Relaxed structures from a DFT study of interstitial Te inside the layer in free-standing monolayer 2H-MoTe2

They can include metastable forms and reference structures, such as a clean host or a free molecule. Learned potentials proposed many of the starting structures, and made any amorphous part.

A slab (Mo36Te73, charge +2), relaxed in r2SCAN+rVV10:
109
Lattice="21.2375 0 0 -10.6187 18.3922 0 0 0 20" pbc="T T F"
Te 9.286 17.115 7.731
Te 15.907 5.306 8.101
Te 1.588 17.288 8.1
Te 3.557 2.047 8.177
Te 10.626 2.038 8.206
Te 7.079 2.051 8.204
Te 17.697 2.282 8.187
Te 1.774 5.099 8.22
Te 5.314 5.108 8.203
Te 8.853 5.104 8.204
Te 12.395 5.103 8.205
Te -1.77 5.214 8.155
Te -3.527 8.229 8.207
Te 0.021 8.186 8.203
Te 3.554 8.164 8.189
Te 7.08 8.167 8.203
Te 10.61 8.167 8.205
Te 14.138 8.21 8.197
Te -5.297 11.241 8.199
Te -1.769 11.237 8.184
Te 1.769 11.213 8.203
Te 5.319 11.237 8.22
Te 8.853 11.218 8.176
Te 12.408 11.222 8.197
Te 10.715 14.222 8.22
Te -7.017 14.267 8.17
Te -3.536 14.291 8.198
Te -0.042 14.264 8.208
Te 3.448 14.251 8.155
Te 5.101 17.25 8.187
Te -8.731 17.325 8.219
Te -5.286 17.359 8.198
Te -1.812 17.366 8.197
Te -0.026 2.02 8.265
Te 14.237 1.997 8.287
Te 7.085 14.336 8.264
Mo 3.6 0.031 10
Mo 7.07 0.003 10
Mo 16.221 0.851 10.001
Mo 1.809 3.031 10
Mo 5.302 3.063 10
Mo 8.857 3.057 10
Mo 12.393 3.061 10
Mo -1.733 3.257 10
Mo 15.963 3.466 10.001
Mo -0.016 6.144 10
Mo 3.549 6.138 10
Mo 7.085 6.125 10
Mo 10.628 6.124 10
Mo -3.551 6.178 10.001
Mo 14.156 6.171 10.001
Mo -5.319 9.212 10
Mo -1.747 9.224 10
Mo 1.798 9.178 10
Mo 5.306 9.18 10
Mo 8.844 9.199 10
Mo 12.379 9.2 10
Mo -0.014 12.224 10
Mo 7.127 12.242 10
Mo 10.621 12.189 10
Mo -7.059 12.262 10
Mo -3.526 12.252 10
Mo 3.518 12.266 10
Mo 5.162 15.196 10
Mo -8.74 15.262 10
Mo -5.301 15.305 10
Mo -1.791 15.323 10
Mo 1.721 15.31 10
Mo 9.001 15.389 9.999
Te 7.934 17.896 10
Mo 3.209 18.159 10.001
Mo 10.639 18.225 10
Mo -0.037 18.37 10
Te -0.026 2.019 11.735
Te 14.237 1.997 11.714
Te 7.086 14.336 11.736
Te 3.557 2.047 11.824
Te 10.626 2.037 11.795
Te 7.079 2.051 11.797
Te 17.697 2.282 11.814
Te 1.774 5.099 11.78
Te 5.314 5.108 11.797
Te 8.853 5.104 11.796
Te 12.395 5.103 11.796
Te -1.77 5.214 11.846
Te -3.527 8.229 11.793
Te 0.021 8.186 11.797
Te 3.554 8.164 11.812
Te 7.08 8.167 11.798
Te 10.61 8.167 11.796
Te 14.138 8.21 11.803
Te -5.297 11.241 11.802
Te -1.769 11.237 11.816
Te 1.769 11.213 11.798
Te 5.319 11.237 11.78
Te 8.853 11.219 11.824
Te 12.408 11.222 11.803
Te 10.714 14.223 11.78
Te -7.017 14.267 11.831
Te -3.536 14.291 11.802
Te -0.042 14.263 11.793
Te 3.448 14.251 11.845
Te 5.101 17.249 11.814
Te -8.732 17.325 11.781
Te -5.287 17.359 11.802
Te -1.813 17.366 11.803
Te 15.907 5.306 11.901
Te 1.587 17.288 11.901
Te 9.286 17.115 12.269

A slab (Mo36Te73, charge +2, net moment 2 μB), relaxed in r2SCAN+rVV10:
109
Lattice="21.2375 0 0 -10.6187 18.3922 0 0 0 20" pbc="T T F"
Te -8.566 17.093 8.036
Te -0.122 2.409 8.087
Te -1.817 5.364 8.106
Te -5.166 17.31 8.148
Te 5.149 17.28 8.096
Te 3.595 2.037 8.236
Te 7.114 2.035 8.2
Te 10.629 2.046 8.191
Te 14.156 2.031 8.199
Te 5.322 5.114 8.197
Te 8.854 5.103 8.201
Te 12.388 5.101 8.206
Te 15.921 5.115 8.203
Te 1.765 5.206 8.177
Te -3.57 8.241 8.198
Te 3.554 8.183 8.203
Te 7.089 8.16 8.193
Te 10.616 8.16 8.199
Te 14.146 8.165 8.194
Te 0.009 8.252 8.194
Te -5.302 11.227 8.193
Te 1.77 11.242 8.189
Te 5.306 11.21 8.197
Te 8.842 11.215 8.202
Te 12.392 11.21 8.201
Te -1.761 11.253 8.192
Te -6.972 14.217 8.158
Te 7.003 14.246 8.166
Te -3.488 14.277 8.199
Te 0.009 14.292 8.19
Te 3.506 14.261 8.202
Te 10.622 14.273 8.232
Te 8.73 17.258 8.227
Te -1.731 17.358 8.194
Te 1.741 17.36 8.202
Te 17.729 2 8.285
Mo 10.619 0.011 9.999
Te 1.102 0.466 10
Mo 19.71 0.886 9.999
Mo 12.393 3.048 9.999
Mo 5.366 3.081 10
Mo 8.872 3.057 9.999
Mo 15.903 3.07 9.999
Mo 1.76 3.217 10
Mo -1.787 3.499 9.999
Mo 3.545 6.139 9.999
Mo 7.083 6.129 9.999
Mo 10.617 6.123 9.999
Mo 14.161 6.131 9.999
Mo -3.565 6.205 9.999
Mo -0.031 6.226 9.999
Mo -1.775 9.232 9.999
Mo 1.784 9.221 9.999
Mo 5.328 9.179 9.999
Mo 8.845 9.178 9.999
Mo 12.389 9.176 9.999
Mo 15.898 9.21 9.999
Mo -7.061 12.237 9.999
Mo -3.529 12.245 9.999
Mo 3.534 12.227 9.999
Mo 7.061 12.242 9.999
Mo 10.622 12.217 9.999
Mo 0.007 12.262 9.999
Mo -8.709 15.161 10
Mo 8.741 15.177 9.999
Mo -5.252 15.296 10
Mo -1.738 15.317 9.999
Mo 1.755 15.311 9.999
Mo 5.263 15.306 9.999
Mo 6.767 18.143 9.999
Mo -6.851 18.246 10
Mo -3.492 18.369 9.999
Mo 3.522 18.367 9.998
Te 17.728 2 11.713
Te 3.595 2.037 11.764
Te 7.114 2.035 11.798
Te 10.629 2.046 11.806
Te 14.156 2.031 11.798
Te 5.322 5.115 11.801
Te 8.854 5.103 11.796
Te 12.388 5.101 11.791
Te 15.921 5.114 11.795
Te 1.765 5.206 11.822
Te -3.571 8.241 11.8
Te 3.554 8.183 11.795
Te 7.089 8.16 11.805
Te 10.616 8.16 11.798
Te 14.145 8.165 11.804
Te 0.009 8.252 11.804
Te -5.302 11.227 11.805
Te 1.771 11.242 11.809
Te 5.306 11.21 11.8
Te 8.841 11.215 11.795
Te 12.392 11.21 11.798
Te -1.761 11.253 11.806
Te -6.972 14.216 11.841
Te 7.003 14.246 11.832
Te -3.487 14.276 11.8
Te 0.009 14.292 11.808
Te 3.506 14.261 11.795
Te 10.621 14.272 11.767
Te 8.729 17.258 11.771
Te -1.731 17.358 11.804
Te 1.742 17.36 11.795
Te -0.123 2.409 11.912
Te -1.817 5.364 11.892
Te -5.166 17.31 11.851
Te 5.148 17.28 11.902
Te -8.566 17.093 11.964

A slab (Mo36Te73, net moment 2 μB), relaxed in r2SCAN+rVV10:
109
Lattice="21.2375 0 0 -10.6187 18.3922 0 0 0 20" pbc="T T F"
Te 9.323 17.092 7.709
Te -1.771 5.251 8.128
Te 15.916 5.306 8.112
Te 3.413 14.229 8.127
Te 1.589 17.276 8.112
Te 3.544 2.049 8.186
Te 7.081 2.049 8.206
Te 10.635 2.029 8.211
Te 17.721 2.28 8.205
Te 1.754 5.106 8.218
Te 5.305 5.108 8.209
Te 8.854 5.102 8.208
Te 12.406 5.096 8.211
Te -3.533 8.243 8.203
Te 0.011 8.2 8.2
Te 3.543 8.168 8.195
Te 7.074 8.173 8.21
Te 10.611 8.164 8.205
Te 14.143 8.21 8.197
Te -5.296 11.24 8.194
Te -1.778 11.241 8.184
Te 1.75 11.212 8.201
Te 5.3 11.248 8.218
Te 8.843 11.227 8.186
Te 12.412 11.215 8.2
Te 10.745 14.209 8.21
Te -7 14.255 8.167
Te -3.537 14.288 8.195
Te -0.059 14.259 8.203
Te 5.113 17.227 8.205
Te -8.706 17.303 8.211
Te -5.28 17.356 8.2
Te -1.812 17.36 8.196
Te -0.044 1.985 8.305
Te 14.256 1.984 8.292
Te 7.105 14.366 8.305
Mo 3.608 0.02 9.999
Mo 7.076 0 9.999
Mo 16.253 0.831 10
Mo 1.806 3.054 9.999
Mo 5.305 3.059 9.999
Mo 8.861 3.054 9.999
Mo 12.408 3.05 9.999
Mo -1.735 3.35 9.999
Mo 15.974 3.451 9.999
Mo 3.534 6.139 9.999
Mo 7.082 6.125 9.999
Mo 10.631 6.12 9.999
Mo -3.551 6.214 9.999
Mo -0.025 6.171 9.999
Mo 14.162 6.181 9.999
Mo -5.318 9.223 9.999
Mo -1.757 9.233 9.999
Mo 1.78 9.186 9.999
Mo 5.296 9.191 9.999
Mo 8.849 9.196 9.999
Mo 12.383 9.192 9.999
Mo -0.029 12.226 9.999
Mo 7.103 12.229 9.999
Mo 10.632 12.187 9.999
Mo -7.048 12.254 9.999
Mo -3.532 12.253 9.999
Mo 3.489 12.258 9.999
Mo 5.077 15.149 9.999
Mo -8.709 15.241 9.999
Mo -5.291 15.298 9.999
Mo -1.8 15.316 9.999
Mo 1.689 15.289 9.999
Mo 9.077 15.395 9.999
Te 7.967 17.875 10
Mo 3.226 18.155 9.999
Mo 10.669 18.155 9.999
Mo -0.045 18.358 9.999
Te -0.044 1.985 11.694
Te 14.256 1.984 11.707
Te 7.105 14.366 11.694
Te 3.544 2.049 11.812
Te 7.081 2.049 11.792
Te 10.635 2.029 11.788
Te 17.721 2.28 11.794
Te 1.754 5.106 11.78
Te 5.305 5.108 11.789
Te 8.854 5.102 11.79
Te 12.406 5.096 11.788
Te -3.533 8.243 11.795
Te 0.011 8.2 11.798
Te 3.543 8.168 11.803
Te 7.074 8.173 11.789
Te 10.611 8.163 11.793
Te 14.143 8.21 11.801
Te -5.296 11.24 11.804
Te -1.779 11.241 11.814
Te 1.75 11.212 11.797
Te 5.3 11.248 11.781
Te 8.843 11.226 11.812
Te 12.412 11.215 11.798
Te 10.745 14.209 11.789
Te -7 14.255 11.831
Te -3.537 14.287 11.803
Te -0.06 14.259 11.795
Te 5.112 17.227 11.794
Te -8.706 17.303 11.788
Te -5.28 17.356 11.798
Te -1.812 17.36 11.802
Te -1.771 5.251 11.871
Te 15.916 5.307 11.886
Te 3.413 14.229 11.871
Te 1.589 17.276 11.886
Te 9.324 17.092 12.291

A slab (Mo36Te73), relaxed in r2SCAN+rVV10:
109
Lattice="21.2375 0 0 -10.6187 18.3922 0 0 0 20" pbc="T T F"
Te 9.305 17.103 7.711
Te 15.908 5.317 8.11
Te 1.576 17.278 8.11
Te 3.546 2.045 8.188
Te 7.081 2.045 8.206
Te 10.634 2.025 8.211
Te 17.703 2.293 8.2
Te 1.757 5.1 8.221
Te 5.309 5.106 8.205
Te 8.856 5.1 8.207
Te 12.408 5.098 8.21
Te -1.766 5.225 8.152
Te -3.529 8.238 8.205
Te 0.011 8.197 8.197
Te 3.547 8.166 8.196
Te 7.078 8.17 8.205
Te 10.614 8.165 8.205
Te 14.144 8.221 8.19
Te -5.298 11.244 8.193
Te -1.779 11.241 8.179
Te 1.752 11.213 8.197
Te 5.307 11.249 8.221
Te 8.847 11.226 8.188
Te 12.412 11.22 8.192
Te 3.437 14.238 8.152
Te 10.729 14.216 8.215
Te -7.012 14.262 8.168
Te -3.541 14.287 8.193
Te -0.054 14.258 8.206
Te 5.091 17.236 8.2
Te -8.72 17.312 8.215
Te -5.285 17.353 8.193
Te -1.822 17.353 8.19
Te -0.036 1.988 8.277
Te 14.246 1.989 8.285
Te 7.105 14.358 8.276
Mo 3.61 0.012 9.998
Mo 16.233 0.842 9.998
Mo 1.794 3.038 9.998
Mo 12.41 3.049 9.997
Mo 5.307 3.06 9.998
Mo 8.859 3.052 9.997
Mo -1.735 3.279 9.998
Mo 15.955 3.455 9.997
Mo 3.541 6.133 9.998
Mo 7.083 6.124 9.998
Mo 10.632 6.122 9.997
Mo -3.551 6.203 9.997
Mo -0.023 6.171 9.998
Mo 14.164 6.202 9.997
Mo -5.319 9.225 9.997
Mo -1.753 9.236 9.997
Mo 1.782 9.185 9.997
Mo 5.304 9.187 9.997
Mo 8.848 9.194 9.997
Mo 12.386 9.203 9.997
Mo -0.029 12.221 9.997
Mo 7.111 12.248 9.998
Mo 10.64 12.187 9.997
Mo -7.056 12.257 9.997
Mo -3.532 12.253 9.997
Mo 3.49 12.255 9.997
Mo 5.138 15.184 9.998
Mo -8.726 15.252 9.998
Mo -5.298 15.301 9.997
Mo -1.804 15.315 9.997
Mo 1.699 15.295 9.997
Mo 9.042 15.393 9.999
Te 7.949 17.885 10.001
Mo 3.211 18.17 9.998
Mo 10.654 18.184 9.999
Mo -0.063 18.345 9.997
Mo -3.551 18.385 9.998
Te -0.036 1.988 11.72
Te 14.246 1.989 11.71
Te 7.104 14.357 11.72
Te 3.547 2.045 11.808
Te 7.081 2.045 11.79
Te 10.634 2.025 11.784
Te 17.702 2.294 11.795
Te 1.757 5.1 11.775
Te 5.309 5.106 11.79
Te 8.856 5.1 11.788
Te 12.408 5.098 11.784
Te -1.767 5.225 11.843
Te -3.529 8.238 11.789
Te 0.011 8.197 11.797
Te 3.546 8.166 11.799
Te 7.078 8.17 11.79
Te 10.615 8.165 11.789
Te 14.144 8.221 11.803
Te -5.298 11.244 11.8
Te -1.779 11.241 11.815
Te 1.752 11.213 11.797
Te 5.307 11.249 11.774
Te 8.847 11.226 11.807
Te 12.413 11.22 11.802
Te 3.437 14.238 11.843
Te 10.73 14.215 11.781
Te -7.011 14.261 11.826
Te -3.541 14.287 11.8
Te -0.054 14.258 11.788
Te 5.09 17.235 11.795
Te -8.719 17.312 11.783
Te -5.284 17.353 11.803
Te -1.822 17.353 11.804
Te 15.908 5.317 11.884
Te 1.575 17.278 11.884
Te 9.308 17.1 12.289

A slab (Mo36Te73, net moment 4 μB), relaxed in r2SCAN+rVV10:
109
Lattice="21.2375 0 0 -10.6187 18.3922 0 0 0 20" pbc="T T F"
Te 9.298 17.09 7.667
Te -1.756 5.245 8.131
Te 1.763 5.171 8.15
Te 15.926 5.303 8.111
Te 3.411 14.235 8.127
Te -5.249 17.346 8.15
Te 1.589 17.281 8.109
Te 3.535 2.046 8.234
Te 10.64 2.036 8.202
Te 7.079 2.056 8.202
Te 17.734 2.269 8.205
Te 5.302 5.125 8.198
Te 8.852 5.106 8.213
Te 12.41 5.097 8.207
Te -3.532 8.243 8.198
Te 0.007 8.209 8.202
Te 3.548 8.186 8.201
Te 7.076 8.181 8.204
Te 10.614 8.163 8.197
Te 14.145 8.211 8.199
Te -5.3 11.244 8.185
Te -1.781 11.248 8.181
Te 1.748 11.224 8.196
Te 8.84 11.226 8.192
Te 12.41 11.216 8.196
Te 5.293 11.255 8.203
Te 10.727 14.198 8.176
Te -7.02 14.271 8.191
Te -3.542 14.289 8.193
Te -0.061 14.264 8.195
Te 5.106 17.227 8.202
Te -8.698 17.317 8.214
Te -1.81 17.367 8.204
Te -0.001 1.958 8.344
Te 14.26 1.986 8.294
Te 7.112 14.365 8.316
Mo 7.052 -0.001 9.995
Mo 16.255 0.829 10
Mo 8.866 3.047 9.996
Mo 5.328 3.095 9.996
Mo 12.406 3.054 9.998
Mo 1.802 3.23 9.997
Mo -1.734 3.347 9.999
Mo 15.986 3.447 9.999
Mo 3.525 6.144 9.996
Mo 7.07 6.139 9.996
Mo 10.638 6.126 9.996
Mo -3.543 6.217 9.997
Mo 0.006 6.171 9.997
Mo 14.168 6.176 9.997
Mo -5.314 9.229 9.996
Mo -1.765 9.239 9.996
Mo 1.776 9.203 9.996
Mo 5.306 9.211 9.996
Mo 8.856 9.189 9.997
Mo 12.376 9.195 9.996
Mo -7.05 12.244 9.996
Mo -0.03 12.237 9.996
Mo 7.082 12.216 9.998
Mo 10.636 12.2 9.997
Mo -3.541 12.254 9.995
Mo 3.492 12.261 9.997
Mo 5.072 15.154 9.999
Mo -8.784 15.251 9.997
Mo -5.279 15.337 9.995
Mo -1.799 15.312 9.995
Mo 1.681 15.294 9.997
Mo 9.116 15.408 9.999
Te 7.94 17.839 10.002
Mo 10.598 18.037 9.999
Mo 3.224 18.154 9.999
Mo -6.932 18.337 9.996
Mo -0.037 18.374 9.997
Te 0 1.959 11.652
Te 14.259 1.987 11.703
Te 7.113 14.364 11.682
Te 3.536 2.046 11.759
Te 10.638 2.036 11.792
Te 7.079 2.055 11.789
Te 17.734 2.271 11.794
Te 5.302 5.124 11.794
Te 8.852 5.106 11.779
Te 12.41 5.098 11.786
Te 1.764 5.172 11.843
Te -3.532 8.245 11.794
Te 0.007 8.21 11.79
Te 3.548 8.186 11.791
Te 7.076 8.181 11.789
Te 10.614 8.163 11.796
Te 14.145 8.212 11.794
Te -5.299 11.244 11.805
Te -1.782 11.248 11.809
Te 1.747 11.223 11.796
Te 8.841 11.225 11.803
Te 12.411 11.216 11.797
Te 5.292 11.253 11.791
Te 10.729 14.197 11.819
Te -7.019 14.27 11.801
Te -3.542 14.289 11.797
Te -0.063 14.264 11.797
Te 5.104 17.227 11.797
Te -8.695 17.317 11.781
Te -5.248 17.345 11.841
Te -1.811 17.367 11.787
Te -1.755 5.247 11.864
Te 15.926 5.305 11.884
Te 3.409 14.234 11.869
Te 1.586 17.28 11.886
Te 9.301 17.089 12.333

A slab (Mo36Te73, charge +1, net moment 1 μB), relaxed in r2SCAN+rVV10:
109
Lattice="21.2375 0 0 -10.6187 18.3922 0 0 0 20" pbc="T T F"
Te 9.318 17.14 7.715
Te 15.911 5.3 8.104
Te 3.424 14.239 8.139
Te 1.578 17.277 8.11
Te 10.633 2.035 8.207
Te 3.567 2.052 8.18
Te 7.087 2.053 8.208
Te 17.709 2.274 8.192
Te 1.779 5.103 8.224
Te 5.321 5.117 8.2
Te 8.859 5.111 8.206
Te 12.401 5.103 8.207
Te -1.767 5.208 8.161
Te -3.527 8.226 8.205
Te 0.016 8.184 8.197
Te 3.554 8.172 8.193
Te 7.082 8.182 8.209
Te 10.614 8.174 8.201
Te 14.142 8.21 8.197
Te -5.297 11.237 8.194
Te -1.777 11.232 8.184
Te 1.757 11.208 8.204
Te 8.848 11.238 8.185
Te 12.411 11.226 8.202
Te 5.31 11.255 8.214
Te 10.738 14.225 8.199
Te -7.008 14.266 8.168
Te -3.54 14.286 8.199
Te -0.058 14.255 8.201
Te 5.094 17.243 8.193
Te -8.723 17.328 8.236
Te -5.279 17.359 8.19
Te -1.815 17.36 8.196
Te -0.011 2.026 8.251
Te 14.242 1.989 8.289
Te 7.113 14.375 8.299
Mo 3.625 0.032 9.999
Mo 7.07 -0.002 9.999
Mo 16.232 0.84 9.999
Mo 1.812 3.033 9.999
Mo 5.311 3.075 9.999
Mo 8.867 3.062 9.999
Mo 12.401 3.06 9.999
Mo -1.71 3.242 9.999
Mo 15.971 3.452 9.999
Mo 3.558 6.142 9.999
Mo 7.088 6.132 9.999
Mo 10.633 6.132 9.999
Mo -3.552 6.183 9.999
Mo -0.014 6.152 9.999
Mo 14.163 6.175 9.999
Mo -5.316 9.214 9.999
Mo -1.749 9.218 9.999
Mo 1.784 9.173 9.999
Mo 5.303 9.201 9.999
Mo 8.857 9.208 9.999
Mo 12.382 9.199 9.999
Mo -3.533 12.245 9.999
Mo -0.028 12.222 9.999
Mo 7.109 12.242 9.999
Mo 10.63 12.211 9.999
Mo -7.047 12.261 9.999
Mo 3.503 12.26 9.999
Mo -8.731 15.246 9.999
Mo 5.102 15.181 9.999
Mo -5.298 15.31 9.999
Mo -1.798 15.315 9.999
Mo 1.688 15.292 9.999
Mo 9.084 15.414 10
Te 7.939 17.872 10
Mo 3.212 18.159 9.999
Mo 10.635 18.25 10
Mo -0.05 18.365 9.999
Te -0.011 2.027 11.748
Te 14.241 1.989 11.709
Te 7.113 14.375 11.699
Te 10.633 2.035 11.791
Te 3.567 2.053 11.818
Te 7.087 2.054 11.79
Te 17.709 2.274 11.806
Te 1.779 5.104 11.774
Te 5.321 5.117 11.797
Te 8.859 5.111 11.792
Te 12.401 5.103 11.79
Te -1.767 5.208 11.836
Te -3.527 8.227 11.792
Te 0.016 8.184 11.8
Te 3.554 8.172 11.805
Te 7.082 8.182 11.789
Te 10.614 8.173 11.797
Te 14.142 8.21 11.801
Te -5.297 11.236 11.804
Te -1.776 11.232 11.814
Te 1.757 11.208 11.793
Te 8.848 11.237 11.813
Te 12.411 11.226 11.796
Te 5.309 11.255 11.784
Te 10.738 14.225 11.8
Te -7.008 14.266 11.83
Te -3.54 14.286 11.799
Te -0.059 14.255 11.797
Te 5.093 17.243 11.805
Te -8.723 17.328 11.763
Te -5.279 17.359 11.808
Te -1.815 17.36 11.802
Te 15.911 5.3 11.894
Te 3.424 14.239 11.859
Te 1.578 17.277 11.888
Te 9.318 17.141 12.285

A slab (Mo36Te73, charge +1, net moment 3 μB), relaxed in r2SCAN+rVV10:
109
Lattice="21.2375 0 0 -10.6187 18.3922 0 0 0 20" pbc="T T F"
Te -8.552 17.102 8.008
Te -0.116 2.386 8.092
Te -1.814 5.347 8.109
Te -6.933 14.214 8.124
Te 6.963 14.238 8.138
Te 5.132 17.275 8.104
Te 3.6 2.029 8.237
Te 7.117 2.036 8.204
Te 10.629 2.05 8.195
Te 14.152 2.031 8.202
Te 5.324 5.115 8.201
Te 8.856 5.112 8.203
Te 12.387 5.111 8.21
Te 15.921 5.117 8.206
Te 1.766 5.191 8.182
Te -3.566 8.233 8.198
Te 0.009 8.239 8.196
Te 3.55 8.175 8.202
Te 7.089 8.169 8.196
Te 10.617 8.181 8.208
Te 14.146 8.174 8.195
Te -5.296 11.224 8.2
Te -1.758 11.242 8.191
Te 1.766 11.231 8.19
Te 5.298 11.205 8.203
Te 8.84 11.241 8.205
Te 12.395 11.237 8.204
Te -3.471 14.269 8.197
Te 0.006 14.281 8.19
Te 3.486 14.253 8.2
Te -5.154 17.304 8.158
Te 8.713 17.257 8.225
Te -1.727 17.355 8.193
Te 1.733 17.355 8.204
Te 17.721 1.996 8.29
Te 10.627 14.333 8.284
Mo 10.616 0.01 9.999
Te 1.1 0.418 10
Mo 19.711 0.867 10
Mo 5.367 3.081 10
Mo 8.873 3.065 10
Mo 12.393 3.055 9.999
Mo 15.898 3.072 9.999
Mo 1.766 3.199 10
Mo -1.785 3.48 10
Mo 3.544 6.136 10
Mo 7.085 6.136 10
Mo 10.618 6.135 10
Mo 14.161 6.14 10
Mo -3.558 6.201 10
Mo -0.031 6.214 10
Mo -1.773 9.223 10
Mo 1.782 9.211 9.999
Mo 5.318 9.172 9.999
Mo 8.839 9.198 9.999
Mo 12.398 9.196 10
Mo 15.906 9.202 10
Mo -3.515 12.24 10
Mo 0.005 12.25 9.999
Mo 3.52 12.222 9.999
Mo 10.623 12.223 10
Mo -7.047 12.254 10
Mo 7.044 12.251 9.999
Mo -8.589 15.161 10
Mo 8.637 15.175 9.999
Mo -5.227 15.281 10
Mo -1.73 15.312 10
Mo 1.743 15.302 9.999
Mo 5.23 15.294 9.999
Mo 6.759 18.144 9.999
Mo -6.847 18.244 10
Mo -3.477 18.368 10
Mo 3.505 18.364 9.999
Te 17.721 1.996 11.709
Te 10.627 14.333 11.715
Te 3.6 2.029 11.763
Te 7.117 2.036 11.796
Te 10.629 2.05 11.803
Te 14.152 2.031 11.797
Te 5.324 5.115 11.799
Te 8.856 5.112 11.796
Te 12.387 5.11 11.789
Te 15.921 5.116 11.793
Te 1.766 5.191 11.818
Te -3.566 8.233 11.802
Te 0.009 8.239 11.804
Te 3.55 8.176 11.797
Te 7.089 8.169 11.803
Te 10.617 8.181 11.792
Te 14.146 8.174 11.804
Te -5.296 11.224 11.8
Te -1.757 11.242 11.808
Te 1.766 11.231 11.809
Te 5.297 11.205 11.796
Te 8.839 11.241 11.794
Te 12.394 11.237 11.796
Te -3.471 14.269 11.803
Te 0.007 14.281 11.809
Te 3.486 14.253 11.798
Te -5.154 17.304 11.842
Te 8.712 17.256 11.774
Te -1.726 17.355 11.807
Te 1.733 17.355 11.795
Te -0.116 2.386 11.908
Te -1.814 5.347 11.89
Te -6.933 14.214 11.876
Te 6.963 14.238 11.86
Te 5.132 17.275 11.894
Te -8.552 17.102 11.992

A slab (Mo36Te73, net moment 2 μB), relaxed in HSE06:
109
Lattice="21.0747 0 0 -10.5374 18.2512 0 0 0 20" pbc="T T F"
Te 9.263 16.959 7.729
Te -1.758 5.224 8.132
Te 15.794 5.277 8.122
Te 3.379 14.12 8.132
Te 1.571 17.144 8.122
Te 3.52 2.038 8.192
Te 7.026 2.038 8.215
Te 10.551 2.019 8.219
Te 17.585 2.275 8.223
Te 1.741 5.072 8.228
Te 5.264 5.074 8.218
Te 8.784 5.068 8.214
Te 12.309 5.063 8.22
Te 0.011 8.144 8.209
Te 3.516 8.11 8.202
Te 7.019 8.114 8.218
Te 10.529 8.106 8.215
Te -3.506 8.189 8.21
Te 14.033 8.154 8.203
Te 1.734 11.128 8.209
Te 8.776 11.142 8.192
Te 12.316 11.133 8.21
Te -5.256 11.158 8.203
Te -1.766 11.159 8.191
Te 5.259 11.165 8.228
Te -6.942 14.147 8.172
Te 10.671 14.101 8.217
Te -3.51 14.182 8.203
Te -0.064 14.152 8.21
Te 5.067 17.094 8.222
Te -8.633 17.169 8.219
Te -5.24 17.228 8.209
Te -1.801 17.231 8.204
Te -0.04 1.974 8.315
Te 14.147 1.972 8.299
Te 7.052 14.257 8.315
Mo 3.581 0.026 10
Mo 7.022 0.004 10
Mo 16.127 0.829 10
Mo 1.798 3.034 10
Mo 5.264 3.04 10
Mo 8.792 3.037 10
Mo 12.309 3.033 10
Mo -1.715 3.343 10
Mo 15.849 3.435 10
Mo -0.025 6.133 10
Mo 3.507 6.098 10
Mo 7.029 6.081 10
Mo 10.547 6.077 10
Mo 14.05 6.142 10
Mo -3.525 6.18 10
Mo 1.767 9.119 10
Mo 5.253 9.123 10
Mo 8.781 9.13 10
Mo 12.289 9.126 10
Mo -5.279 9.157 10
Mo -1.745 9.169 10
Mo -0.032 12.136 10
Mo 7.053 12.135 10
Mo 10.549 12.097 10
Mo -6.992 12.166 10
Mo -3.504 12.163 10
Mo 3.458 12.165 10
Mo 5.029 15.024 10
Mo -8.632 15.122 10
Mo -5.251 15.182 10
Mo -1.789 15.202 10
Mo 1.667 15.172 10
Mo 9.014 15.273 10
Te 7.91 17.739 10
Mo 3.194 18.017 10
Mo 10.597 18.018 10
Mo -0.05 18.223 10
Te -0.04 1.974 11.685
Te 14.147 1.972 11.701
Te 7.052 14.257 11.685
Te 3.52 2.038 11.809
Te 7.026 2.038 11.786
Te 10.551 2.019 11.781
Te 17.585 2.275 11.778
Te 1.741 5.072 11.772
Te 5.264 5.074 11.782
Te 8.785 5.068 11.786
Te 12.309 5.063 11.78
Te 0.011 8.144 11.792
Te 3.516 8.11 11.799
Te 7.019 8.114 11.782
Te 10.529 8.105 11.786
Te -3.507 8.189 11.79
Te 14.033 8.154 11.797
Te 1.734 11.128 11.792
Te 8.776 11.142 11.808
Te 12.316 11.133 11.79
Te -5.256 11.158 11.797
Te -1.766 11.159 11.81
Te 5.259 11.165 11.772
Te -6.942 14.147 11.828
Te 10.671 14.101 11.783
Te -3.51 14.182 11.797
Te -0.064 14.152 11.79
Te 5.067 17.095 11.778
Te -8.633 17.169 11.782
Te -5.24 17.228 11.791
Te -1.801 17.231 11.796
Te -1.758 5.224 11.868
Te 15.795 5.277 11.878
Te 3.379 14.12 11.869
Te 1.571 17.144 11.878
Te 9.262 16.959 12.271
